Relaxed surfaces of CsS6Sc3Hf (P21/m)

Miller indices refer to the conventional cell with roughly a = 6.4 Å, b = 7.5 Å, c = 11.4 Å, beta = 89.5°. A slab's termination, or an adsorbate's site, needn't be the most stable one. Unless it was free, the lattice is the bulk crystal's, which may come from another functional.

A (001) slab (2 Cs, 2 Hf, 12 S and 6 Sc atoms), relaxed in r2SCAN:
22
Lattice="6.3722 0 0 0 7.4556 0 0 0 27.7649" pbc="T T F"
Cs 0.035 7.436 8.505
S 5.36 1.87 10.943
S 2.122 3.683 10.947
S 2.152 0.046 10.966
S 5.32 5.591 10.953
Sc 4.279 3.731 12.28
Sc 1.089 5.575 12.308
Sc 4.302 7.454 12.324
Hf 1.079 1.886 12.352
S 0.054 0.003 13.885
S 3.24 1.866 13.884
S 0.015 3.731 13.88
S 3.201 5.594 13.881
Sc 2.139 3.727 15.441
Hf 5.362 5.614 15.413
Sc 2.162 0.003 15.485
Sc 5.353 1.847 15.457
S 1.121 1.863 16.812
S 4.289 3.774 16.799
S 1.081 5.597 16.822
S 4.319 7.411 16.818
Cs 0.034 3.708 19.26

A (001) slab with Cs2 beyond the crystal's formula (6 Cs, 4 Hf, 24 S and 12 Sc atoms), relaxed in r2SCAN:
46
Lattice="6.3722 0 0 0 14.9111 0 0 0 27.7649" pbc="T T F"
Cs 1.155 5.309 8.417
Cs 1.108 9.655 8.37
Cs 0.021 14.901 8.493
S 5.369 1.876 10.939
S 5.327 5.587 10.922
S 2.105 7.505 10.923
S 5.361 9.327 10.912
S 5.336 13.04 10.948
S 2.158 0.047 10.972
S 2.138 3.662 10.993
S 2.139 11.162 10.999
Sc 4.31 3.735 12.301
Sc 1.07 5.596 12.349
Sc 4.298 7.457 12.263
Sc 4.315 11.183 12.303
Sc 1.09 13.06 12.334
Sc 4.314 14.909 12.325
Hf 1.063 1.851 12.397
Hf 1.045 9.32 12.402
S 3.246 1.859 13.898
S 0.034 3.728 13.882
S 3.195 5.596 13.867
S 0.019 7.457 13.871
S 3.239 9.314 13.872
S 0.034 11.183 13.882
S 3.202 13.053 13.893
S 0.05 14.909 13.894
Sc 5.371 1.859 15.416
Hf 5.378 5.604 15.368
Sc 2.127 7.457 15.44
Sc 5.351 9.307 15.431
Hf 5.396 13.047 15.363
Sc 2.131 3.72 15.464
Sc 2.127 11.184 15.461
Sc 2.143 14.909 15.502
S 1.114 1.868 16.843
S 4.303 3.793 16.772
S 1.072 5.58 16.826
S 4.283 7.408 16.793
S 1.106 9.327 16.817
S 4.302 11.205 16.766
S 4.336 14.861 16.842
S 1.08 13.04 16.853
Cs 5.286 2.146 19.348
Cs 0.048 7.465 19.272
Cs 5.333 12.712 19.394

A (001) slab with Hf2S12Sc6 beyond the crystal's formula (6 Cs, 8 Hf, 48 S and 24 Sc atoms), relaxed in r2SCAN:
86
Lattice="7.4556 0 0 0 12.7445 0 0 0 39.1498" pbc="T T F"
Cs 7.444 12.741 8.383
S 1.866 1.024 10.948
S 5.591 1.061 10.948
S 0.042 4.227 10.95
S 3.684 4.232 10.95
S 1.861 7.378 10.936
S 5.593 7.429 10.945
S 0.045 10.64 10.976
S 3.683 10.655 10.955
Hf 1.864 5.283 12.229
Sc 5.588 5.301 12.239
Sc 3.734 8.493 12.206
Sc 7.445 8.473 12.231
Sc 3.738 2.067 12.297
Sc 7.444 2.07 12.305
Sc 5.576 11.69 12.318
Hf 1.886 11.697 12.37
S 1.866 3.169 13.883
S 5.591 3.198 13.882
S 3.729 6.345 13.869
S 7.454 6.339 13.872
S 1.863 9.5 13.869
S 5.591 9.532 13.871
S 0.002 12.723 13.886
S 3.727 12.733 13.888
Hf 5.586 0.998 15.399
Sc 3.723 10.635 15.439
Sc 1.865 1.005 15.46
Sc 0.001 4.191 15.483
Sc 3.728 4.191 15.483
Sc 1.867 7.415 15.456
Hf 5.591 7.434 15.454
Sc 0.005 10.633 15.453
S 3.77 2.069 16.814
S 7.411 2.067 16.81
S 1.864 5.271 16.806
S 5.591 5.319 16.808
S 3.768 8.457 16.812
S 7.416 8.455 16.81
S 1.864 11.628 16.829
S 5.591 11.663 16.83
Cs 0 6.303 19.575
Cs 3.728 6.303 19.575
Cs 0 12.676 19.575
Cs 3.728 12.676 19.575
S 1.865 0.944 22.32
S 5.591 0.979 22.321
S 3.688 4.15 22.338
S 0.039 4.152 22.34
S 1.865 7.288 22.342
S 5.592 7.336 22.344
S 0.044 10.539 22.34
S 3.686 10.538 22.336
Sc 3.732 1.972 23.711
Sc 7.451 1.974 23.697
Hf 1.865 5.173 23.696
Sc 5.589 5.191 23.694
Sc -0.001 8.416 23.667
Sc 3.728 8.416 23.667
Sc 5.59 11.602 23.69
Hf 1.869 11.609 23.75
S 1.865 3.075 25.279
S 5.593 3.107 25.281
S 0.001 6.268 25.278
S 3.727 6.261 25.281
S 1.865 9.409 25.268
S 5.59 9.438 25.267
S 3.728 12.618 25.262
S 7.453 12.628 25.264
Sc 1.88 0.917 26.832
Hf 5.57 0.91 26.78
Sc 0.012 10.537 26.845
Sc 0.01 4.133 26.919
Sc 3.722 4.113 26.944
Sc 1.868 7.306 26.911
Hf 5.592 7.324 26.921
Sc 3.718 10.539 26.853
S 3.773 1.952 28.195
S 7.411 1.967 28.174
S 1.862 5.177 28.205
S 5.595 5.229 28.214
S 3.771 8.375 28.2
S 7.414 8.38 28.2
S 1.865 11.546 28.202
S 5.59 11.582 28.202
Cs 0.011 12.61 30.767
